Relaxed surfaces of BiIrO4 (P21/c)

Miller indices refer to the conventional cell with roughly a = 7.6 Å, b = 5.5 Å, c = 7.5 Å, beta = 99.4°. A slab's termination, or an adsorbate's site, needn't be the most stable one. Unless it was free, the lattice is the bulk crystal's, which may come from another functional.

A (100) slab with C added as an adsorbate (Bi4CIr4O16, net moment 0.8 μB), relaxed in RPBE with the first 12 atoms held:
25
Lattice="5.5649 0 0 0 7.5674 0 0 0 20.2979" pbc="T T F"
O 3.062 1.19 5.993
O 5.285 4.974 5.993
Bi 1.322 2.524 6.472
Bi 1.46 6.308 6.472
O 0.133 0.569 6.687
O 2.649 4.352 6.687
Ir 4.053 1.022 7.639
Ir 4.295 4.806 7.639
O 4.844 2.887 7.674
O 3.503 6.671 7.674
O 2.24 1.713 8.384
O 0.543 5.496 8.384
O 5.021 0.782 9.413
O 3.407 4.652 9.48
Ir 1.244 1.476 10.139
O 0.711 3.396 10.143
Ir 1.533 5.257 10.127
O 2.006 7.186 10.206
O 2.899 1.889 11.194
Bi 4.072 0.016 11.255
Bi 4.394 3.459 11.379
O 0.062 1.519 11.818
O 0.199 5.693 11.759
O 2.232 5.143 12.113
C 1.132 5.505 12.727

A (100) slab with Cl added as an adsorbate (Bi4ClIr4O16, net moment 0.4 μB), relaxed in RPBE with the first 12 atoms held:
25
Lattice="5.5649 0 0 0 7.5674 0 0 0 20.2979" pbc="T T F"
O 3.062 1.19 5.993
O 5.285 4.974 5.993
Bi 1.322 2.524 6.472
Bi 1.46 6.308 6.472
O 0.133 0.569 6.687
O 2.649 4.352 6.687
Ir 4.053 1.022 7.639
Ir 4.295 4.806 7.639
O 4.844 2.887 7.674
O 3.503 6.671 7.674
O 2.24 1.713 8.384
O 0.543 5.496 8.384
O 3.289 4.615 9.313
O 5.032 0.774 9.407
O 0.798 3.372 10.128
Ir 1.573 5.214 10.144
O 2.091 7.155 10.127
Ir 1.306 1.471 10.178
O 5.493 5.651 11.083
O 2.923 1.866 11.16
Bi 4.119 7.483 11.327
Bi 4.366 3.687 11.617
O 0.262 1.341 11.778
O 2.571 5.057 11.757
Cl 4.642 3.855 14.113
